Relaxed structures from a DFT study of the aqueous equilibrium C4H7NO4 ⇌ C4H6NO4⁻ + H⁺; ligand, in any protonation state: L-aspartate

They can include metastable forms and fragments. Learned potentials proposed many of the starting structures.

A dissolved species (4 C, 7 H, 1 N and 4 O atoms, singlet), relaxed in B3LYP-D4 in a continuum of water:
16
pbc="F F F"
N -1.796 0.546 0.134
C -0.511 -0.211 0.127
C 0.508 0.541 -0.744
C 1.674 -0.282 -1.278
O 2.269 -1.113 -0.452
O 2.067 -0.148 -2.43
C -0.076 -0.459 1.591
O 1.088 -0.943 1.742
O -0.886 -0.201 2.497
H -2.231 0.561 -0.799
H -1.663 1.523 0.435
H -0.738 -1.192 -0.317
H 0.935 1.386 -0.176
H -0.005 0.96 -1.62
H -2.459 0.12 0.797
H 1.826 -1.088 0.495

A dissolved species (4 C, 7 H, 1 N and 4 O atoms, singlet), relaxed in B3LYP-D4 in a continuum of water:
16
pbc="F F F"
N -0.051 -0.581 1.61
C 0.571 0.388 0.656
C 0.782 -0.243 -0.714
C -0.503 -0.583 -1.426
O -1.584 -0.687 -0.869
O -0.337 -0.788 -2.73
C -0.26 1.701 0.65
O -1.005 1.897 1.642
O -0.077 2.466 -0.326
H -0.925 -0.962 1.215
H -0.298 -0.095 2.484
H 1.555 0.642 1.076
H 1.363 -1.177 -0.622
H 1.38 0.431 -1.341
H 0.576 -1.365 1.829
H -1.187 -1.045 -3.137

A dissolved species (4 C, 7 H, 1 N and 4 O atoms, singlet), relaxed in B3LYP-D4 in a continuum of water:
16
pbc="F F F"
N -0.338 -0.168 -1.59
C -0.443 -0.763 -0.223
C 0.87 -0.662 0.548
C 1.243 0.71 1.059
O 1.975 0.907 2.009
O 0.717 1.701 0.332
C -1.678 -0.159 0.501
O -1.69 -0.26 1.75
O -2.567 0.338 -0.234
H -1.275 -0.132 -2.018
H 0.013 0.801 -1.55
H -0.664 -1.829 -0.378
H 1.705 -1.003 -0.088
H 0.839 -1.341 1.408
H 1.004 2.57 0.675
H 0.288 -0.71 -2.201

A dissolved species (4 C, 7 H, 1 N and 4 O atoms, singlet), relaxed in B3LYP-D4 in a continuum of water:
16
pbc="F F F"
N -0.357 0.195 -1.666
C -0.545 -0.575 -0.4
C 0.724 -0.572 0.442
C 1.104 0.796 0.96
O 0.629 1.832 0.53
O 2.034 0.85 1.914
C -1.816 -0.058 0.329
O -2.641 0.58 -0.371
O -1.923 -0.366 1.539
H -1.256 0.274 -2.161
H -0.037 1.154 -1.459
H -0.757 -1.612 -0.7
H 1.578 -0.952 -0.145
H 0.6 -1.263 1.288
H 2.334 -0.034 2.191
H 0.33 -0.249 -2.291

A dissolved species with 12 outer waters (4 C, 31 H, 1 N and 16 O atoms, singlet), relaxed in B3LYP-D4 in a continuum of water:
52
pbc="F F F"
N -1.052 0.729 0.349
C -0.068 0.217 -0.628
C -0.312 0.879 -2.001
C 0.103 0.036 -3.19
O 1.322 -0.438 -3.215
O -0.674 -0.185 -4.122
C 1.372 0.393 -0.113
O 2.286 0.14 -0.959
O 1.573 0.736 1.069
H -2.017 0.596 -0.027
H -0.912 1.749 0.544
H -0.238 -0.869 -0.708
H 0.227 1.839 -2.063
H -1.381 1.091 -2.115
H -1.012 0.186 1.238
H 1.813 -0.213 -2.331
O 2.781 -1.349 2.557
H 3.628 -1.614 2.125
H 2.491 -0.551 2.07
O 5.133 -1.987 1.244
H 5.148 -1.185 0.661
H 5.919 -1.907 1.805
O -1.32 -1.07 2.575
H -2.183 -1.36 2.194
H -0.671 -1.789 2.377
O -0.689 3.491 0.787
H -1.423 4.008 0.424
H -0.766 3.585 1.771
O 0.632 -2.919 1.998
H 0.642 -3.686 2.59
H 1.459 -2.413 2.213
O -3.623 0.14 -0.718
H -3.55 -0.086 -1.682
H -4.295 0.836 -0.662
O -3.66 -1.77 1.283
H -4.487 -1.684 1.78
H -3.729 -1.112 0.552
O 4.943 0.214 -0.37
H 5.132 1.026 0.125
H 3.968 0.242 -0.545
O 0.289 0.988 3.554
H -0.398 0.302 3.424
H 0.763 0.973 2.695
O -0.753 3.496 3.521
H -1.648 3.48 3.891
H -0.42 2.563 3.604
O -3.359 -0.52 -3.356
H -2.45 -0.336 -3.681
H -3.942 -0.001 -3.931
O 0.168 -1.771 -6.274
H -0.131 -1.216 -5.52
H -0.628 -1.903 -6.811

A dissolved species with 12 outer waters (4 C, 31 H, 1 N and 16 O atoms, singlet), relaxed in B3LYP-D4 in a continuum of water:
52
pbc="F F F"
N -0.151 0.383 -1.21
C 0.964 -0.533 -1.526
C 2.004 0.195 -2.402
C 2.764 -0.723 -3.341
O 3.394 -1.746 -2.808
O 2.806 -0.523 -4.552
C 1.561 -1.124 -0.236
O 2.648 -1.764 -0.378
O 0.966 -0.959 0.849
H -0.533 0.809 -2.084
H 0.145 1.165 -0.582
H 0.531 -1.374 -2.09
H 2.734 0.725 -1.77
H 1.495 0.941 -3.023
H -0.94 -0.137 -0.771
H 3.187 -1.809 -1.802
O 0.482 2.623 0.446
H 0.912 2.207 1.229
H -0.477 2.65 0.66
O -1.394 -0.098 2.081
H -1.05 0.327 2.903
H -0.588 -0.36 1.582
O -0.646 -1.511 5.608
H -1.21 -1.524 6.397
H -1.194 -1.916 4.89
O 3.786 -2.773 1.933
H 4.586 -3.235 1.644
H 3.385 -2.423 1.102
O -3.572 0.795 -2.23
H -2.795 1.077 -2.762
H -4.007 1.618 -1.957
O -0.296 0.904 4.405
H -0.735 1.623 4.883
H -0.411 0.088 4.958
O -2.013 -2.449 3.405
H -1.881 -1.637 2.858
H -2.973 -2.527 3.513
O 1.751 1.214 2.513
H 1.623 0.385 2.009
H 1.104 1.145 3.247
O 0.347 0.47 -5.568
H 0.513 1.099 -6.288
H 1.239 0.202 -5.255
O -2.527 -1.043 -0.456
H -2.613 -0.77 0.472
H -3.021 -0.373 -0.983
O -1.22 1.521 -3.587
H -1.069 2.479 -3.602
H -0.667 1.155 -4.325
O -2.29 2.212 0.819
H -2.604 1.963 -0.065
H -2.05 1.356 1.246

A dissolved species with 12 outer waters (4 C, 31 H, 1 N and 16 O atoms, singlet), relaxed in B3LYP-D4 in a continuum of water:
52
pbc="F F F"
N -2.248 1.285 -0.424
C -2.045 -0.178 -0.57
C -0.795 -0.424 -1.44
C -0.733 -1.759 -2.163
O -1.096 -2.837 -1.514
O -0.323 -1.841 -3.32
C -1.971 -0.848 0.816
O -1.651 -2.08 0.809
O -2.21 -0.184 1.841
H -2.323 1.724 -1.349
H -1.43 1.729 0.073
H -2.936 -0.579 -1.077
H 0.118 -0.343 -0.828
H -0.734 0.355 -2.21
H -3.135 1.514 0.085
H -1.359 -2.606 -0.535
O -3.055 2.2 3.055
H -2.649 1.402 2.657
H -2.432 2.935 2.841
O -1.248 4.197 2.347
H -0.728 3.611 1.74
H -1.661 4.856 1.769
O 0.007 2.327 0.83
H 0.753 2.46 0.192
H 0.301 1.638 1.475
O 2.56 -1.948 -1.069
H 2.09 -2.512 -1.703
H 1.973 -1.91 -0.269
O 1.029 0.239 -4.516
H 0.463 -0.468 -4.128
H 0.444 1.006 -4.61
O 2.804 -3.8 2.389
H 2.455 -4.703 2.421
H 3.445 -3.796 1.635
O 1.979 2.728 -0.989
H 2.788 3.109 -0.615
H 2.274 1.902 -1.46
O 1.18 -1.905 1.269
H 0.248 -2.183 1.183
H 1.656 -2.633 1.743
O 0.517 0.378 2.703
H 0.873 -0.414 2.236
H -0.44 0.195 2.74
O 2.754 0.529 -2.352
H 2.668 -0.329 -1.876
H 2.157 0.449 -3.133
O -4.67 2.031 0.861
H -4.219 2.22 1.722
H -4.971 2.892 0.534
O 4.431 -3.58 0.178
H 3.85 -2.966 -0.333
H 5.247 -3.083 0.34

A dissolved species with 12 outer waters (4 C, 31 H, 1 N and 16 O atoms, singlet), relaxed in B3LYP-D4 in a continuum of water:
52
pbc="F F F"
N 1.082 -0.721 2.263
C 2.148 0.029 1.539
C 2.427 -0.594 0.175
C 1.265 -0.483 -0.781
O 0.278 0.199 -0.524
O 1.398 -1.172 -1.891
C 1.821 1.54 1.5
O 1.046 1.979 2.401
O 2.375 2.229 0.615
H 0.127 -0.547 1.882
H 1.051 -0.444 3.259
H 3.062 -0.07 2.144
H 2.705 -1.652 0.281
H 3.291 -0.092 -0.286
H 1.253 -1.756 2.222
H 0.534 -1.131 -2.442
O 0.613 4.105 -0.495
H 0.075 4.282 0.305
H 1.307 3.495 -0.151
O -1.902 -2.147 -0.686
H -1.835 -1.493 0.047
H -1.599 -1.686 -1.498
O -1.717 -0.446 1.549
H -2.295 -0.731 2.272
H -2.009 0.479 1.326
O -1.12 2.258 -1.618
H -0.516 2.988 -1.331
H -0.639 1.447 -1.339
O 0.966 0.75 4.837
H 0.064 0.759 5.189
H 0.938 1.335 4.043
O 1.449 -3.494 2.021
H 1.034 -3.991 2.741
H 0.915 -3.711 1.213
O -0.856 -1.166 -3.141
H -0.957 -1.855 -3.841
H -1.102 -0.299 -3.553
O -0.747 3.92 1.969
H -0.844 4.517 2.725
H -0.025 3.279 2.208
O -1.523 1.301 -4.129
H -0.858 1.632 -4.752
H -1.359 1.795 -3.286
O -2.502 2.072 0.839
H -1.987 2.745 1.339
H -2.151 2.153 -0.076
O 0.055 -3.986 -0.263
H -0.375 -4.854 -0.271
H -0.679 -3.331 -0.407
O -1.108 -3.168 -5.003
H -0.562 -3.023 -5.792
H -2.012 -3.248 -5.346

A dissolved species with 12 outer waters (4 C, 31 H, 1 N and 16 O atoms, singlet), relaxed in B3LYP-D4 in a continuum of water:
52
pbc="F F F"
N 1.699 -1.179 0.402
C 2.038 0.027 -0.405
C 2.475 -0.37 -1.818
C 1.316 -0.918 -2.621
O 0.56 -1.768 -2.144
O 1.183 -0.428 -3.825
C 0.874 1.048 -0.388
O 0.147 1.073 0.65
O 0.76 1.79 -1.384
H 1.13 -1.829 -0.161
H 1.152 -0.92 1.231
H 2.883 0.516 0.103
H 3.247 -1.155 -1.754
H 2.918 0.494 -2.324
H 2.573 -1.656 0.742
H 0.311 -0.737 -4.279
O -2.804 -0.022 -3.124
H -2.472 0.826 -2.734
H -2.661 -0.697 -2.425
O 4.098 -1.997 1.521
H 4.04 -1.259 2.183
H 4.089 -2.812 2.045
O -1.057 -0.948 -4.96
H -1.264 -1.889 -5.067
H -1.734 -0.599 -4.312
O -0.173 -1.792 3.348
H 0.434 -2.499 3.082
H -0.744 -1.63 2.558
O -3.867 0.672 1.723
H -4.586 0.444 1.115
H -3.165 -0.006 1.557
O 1.089 0.701 3.294
H 0.664 -0.181 3.414
H 0.796 0.97 2.397
O -1.858 2.344 -2.084
H -2.195 2.499 -1.174
H -0.898 2.193 -1.918
O -2.154 2.618 0.704
H -1.308 2.107 0.703
H -2.823 1.99 1.064
O -2.052 -2.009 -1.283
H -1.144 -2.027 -1.657
H -2.409 -2.899 -1.419
O -1.705 -0.939 1.23
H -1.082 -0.215 0.998
H -1.851 -1.415 0.378
O 3.761 0.112 3.214
H 4.225 0.907 2.912
H 2.8 0.359 3.222
O -1.845 4.749 2.418
H -1.458 4.386 3.228
H -1.952 3.968 1.821

A dissolved species with 12 outer waters (4 C, 31 H, 1 N and 16 O atoms, singlet), relaxed in B3LYP-D4 in a continuum of water:
52
pbc="F F F"
N 1.829 -0.366 1.933
C 2.369 0.647 0.989
C 2.652 0.026 -0.381
C 1.383 -0.321 -1.127
O 0.394 -0.755 -0.532
O 1.425 -0.125 -2.419
C 1.422 1.868 0.936
O 0.595 1.996 1.878
O 1.567 2.658 -0.029
H 0.979 -0.794 1.538
H 1.568 0.075 2.823
H 3.32 1.002 1.413
H 3.231 -0.903 -0.25
H 3.267 0.708 -0.977
H 2.515 -1.138 2.133
H 0.493 -0.244 -2.884
O 1.08 -3.259 3.901
H 0.346 -2.938 3.317
H 0.87 -4.186 4.089
O -0.78 -0.205 -3.635
H -1.324 0.51 -3.227
H -1.296 -1.046 -3.534
O -2.15 -2.557 -3.44
H -1.532 -3.297 -3.345
H -2.683 -2.557 -2.604
O -0.929 -2.353 2.281
H -1.165 -1.391 2.322
H -0.733 -2.518 1.346
O -1.647 0.298 2.272
H -1.983 0.278 1.346
H -0.843 0.854 2.214
O 3.396 -2.548 2.674
H 2.603 -2.943 3.121
H 3.603 -3.149 1.941
O -1.526 3.739 1.678
H -2.283 3.192 1.937
H -0.742 3.143 1.784
O -0.814 3.696 -1.024
H 0.071 3.356 -0.756
H -1.261 3.802 -0.154
O -2.192 1.812 -2.362
H -2.945 2.243 -2.793
H -1.679 2.538 -1.907
O -2.271 -0.094 -0.394
H -1.341 -0.373 -0.543
H -2.406 0.619 -1.062
O -3.553 -2.385 -1.1
H -4.499 -2.214 -1.226
H -3.168 -1.519 -0.806
O 2.403 2.673 -2.685
H 2.189 2.681 -1.727
H 2.177 1.764 -2.941

A dissolved species (4 C, 6 H, 1 N and 4 O atoms, charge -1, singlet), relaxed in B3LYP-D4 in a continuum of water:
15
pbc="F F F"
N -1.413 -0.516 -0.127
C -0.356 0.477 -0.48
C 0.475 0.809 0.759
C 1.186 -0.395 1.399
O 0.638 -1.535 1.266
O 2.241 -0.179 2.043
C 0.462 -0.069 -1.681
O 1.561 0.492 -1.909
O -0.063 -0.997 -2.349
H -0.928 -1.245 0.452
H -1.786 -0.953 -0.98
H -0.864 1.386 -0.837
H -0.184 1.245 1.529
H 1.211 1.58 0.502
H -2.179 -0.099 0.413

A dissolved species (4 C, 6 H, 1 N and 4 O atoms, charge -1, singlet), relaxed in B3LYP-D4 in a continuum of water:
15
pbc="F F F"
N 0.952 -1.048 0.271
C 0.329 0.295 0.452
C -0.84 0.447 -0.529
C -0.484 0.245 -2.012
O 0.477 -0.541 -2.291
O -1.188 0.84 -2.863
C -0.121 0.497 1.916
O -0.441 1.67 2.233
O -0.147 -0.518 2.659
H 1.876 -1.109 0.712
H 0.361 -1.782 0.682
H 1.107 1.035 0.219
H -1.625 -0.29 -0.281
H -1.283 1.442 -0.397
H 1.027 -1.183 -0.77

A dissolved species with 12 outer waters (4 C, 30 H, 1 N and 16 O atoms, charge -1, singlet), relaxed in B3LYP-D4 in a continuum of water:
51
pbc="F F F"
N -2.793 -0.624 -0.939
C -2.061 0.665 -1.09
C -1.524 1.147 0.257
C -0.452 0.249 0.87
O -0.448 -0.972 0.531
O 0.337 0.755 1.712
C -0.967 0.532 -2.175
O -0.06 1.408 -2.159
O -1.051 -0.405 -3.006
H -2.118 -1.341 -0.631
H -3.229 -0.93 -1.828
H -2.789 1.402 -1.464
H -2.354 1.202 0.981
H -1.135 2.167 0.151
H -3.53 -0.58 -0.199
O -0.931 -4.591 2.54
H -0.193 -4.179 2.017
H -1.245 -5.328 1.994
O -4.513 -0.919 1.299
H -3.827 -1.488 1.727
H -5.262 -1.509 1.126
O 2.94 0.034 2.113
H 3.37 0.791 1.66
H 1.973 0.195 1.984
O 1.267 3.319 1.441
H 0.845 2.435 1.574
H 1.005 3.577 0.524
O 3.762 2.433 0.847
H 4.438 2.933 1.33
H 2.89 2.827 1.127
O 2.412 0.995 -3.167
H 1.464 1.101 -2.89
H 2.405 1.081 -4.132
O -2.316 -2.18 2.332
H -1.99 -3.101 2.449
H -1.665 -1.784 1.718
O -3.506 -1.347 -3.707
H -2.561 -1.075 -3.617
H -3.481 -2.306 -3.844
O 0.736 3.877 -1.219
H 0.32 3.03 -1.496
H 1.678 3.764 -1.488
O 3.526 -2.588 1.831
H 3.78 -2.895 2.714
H 3.375 -1.611 1.931
O 0.938 -3.27 1.07
H 1.855 -3.085 1.38
H 0.527 -2.384 0.926
O 3.397 3.233 -1.838
H 3.624 2.92 -0.934
H 3.138 2.421 -2.333

A dissolved species with 12 outer waters (4 C, 30 H, 1 N and 16 O atoms, charge -1, singlet), relaxed in B3LYP-D4 in a continuum of water:
51
pbc="F F F"
N -2.218 0.572 -0.517
C -1.312 1.711 -0.199
C -0.986 1.761 1.305
C -0.281 0.502 1.807
O -0.976 -0.558 1.856
O 0.94 0.551 2.115
C -0.076 1.68 -1.122
O 0.789 2.57 -0.939
O -0.035 0.789 -2.014
H -1.863 -0.305 -0.108
H -2.286 0.44 -1.533
H -1.863 2.629 -0.454
H -1.932 1.876 1.856
H -0.37 2.647 1.488
H -3.182 0.728 -0.123
O 3.365 1.489 -0.741
H 2.489 1.924 -0.844
H 3.145 0.601 -0.372
O -4.687 0.835 0.757
H -5.455 0.538 0.246
H -4.434 0.06 1.329
O 2.388 0.648 -3.356
H 2.981 0.913 -2.625
H 1.493 0.741 -2.947
O -3.224 -3.38 0.494
H -3.479 -3.166 -0.416
H -2.237 -3.293 0.51
O -0.51 -2.988 0.743
H -0.6 -2.137 1.238
H -0.127 -2.701 -0.118
O 2.485 -2.075 -3.514
H 2.512 -1.083 -3.546
H 2.154 -2.348 -4.383
O 0.67 -1.829 -1.455
H 1.257 -2.052 -2.216
H 0.312 -0.938 -1.662
O 2.555 -0.943 0.416
H 1.905 -1.264 -0.254
H 2 -0.476 1.081
O -3.63 -1.193 2.194
H -2.703 -0.86 2.143
H -3.608 -1.985 1.609
O 1.414 4.566 0.901
H 1.044 3.957 0.225
H 1.992 3.959 1.414
O 2.92 2.448 2.007
H 3.307 2.209 1.141
H 2.155 1.829 2.083
O 2.14 -3.485 1.71
H 2.469 -2.644 1.329
H 1.191 -3.468 1.461

A dissolved species with 12 outer waters (4 C, 30 H, 1 N and 16 O atoms, charge -1, singlet), relaxed in B3LYP-D4 in a continuum of water:
51
pbc="F F F"
N -2.331 0.913 0.582
C -1.246 1.908 0.801
C -0.475 1.59 2.081
C 0.365 0.32 1.987
O 0.004 -0.555 1.142
O 1.361 0.201 2.751
C -0.331 2 -0.442
O 0.812 2.477 -0.269
O -0.808 1.618 -1.551
H -1.903 -0.016 0.459
H -2.896 1.133 -0.258
H -1.733 2.889 0.91
H -1.182 1.465 2.918
H 0.172 2.436 2.341
H -2.98 0.852 1.403
O -4.081 0.392 2.719
H -4.229 -0.534 2.394
H -4.949 0.82 2.675
O -3.482 1.673 -2.037
H -2.495 1.666 -2.049
H -3.745 0.894 -2.552
O 2.671 -0.325 -2.367
H 2.005 0.2 -2.88
H 3.005 0.299 -1.679
O 1.519 -2.07 -0.543
H 1.862 -1.468 -1.247
H 0.998 -1.492 0.066
O -0.617 -3.665 -1.164
H 0.191 -3.1 -1.054
H -1.082 -3.293 -1.927
O -4.248 -2.144 1.715
H -3.308 -2.387 1.499
H -4.71 -2.141 0.864
O 3.352 1.319 -0.215
H 3.374 0.531 0.377
H 2.434 1.665 -0.17
O -1.65 -2.784 1.279
H -1.083 -1.987 1.362
H -1.393 -3.155 0.403
O 0.811 1.214 -3.659
H 0.203 1.403 -2.894
H 0.271 0.723 -4.296
O 4.678 -1.332 -3.951
H 3.959 -0.977 -3.373
H 4.819 -2.238 -3.637
O 3.422 -0.988 1.376
H 2.96 -1.565 0.737
H 2.694 -0.669 1.963
O 3.131 2.358 2.749
H 2.466 1.638 2.834
H 3.417 2.287 1.823
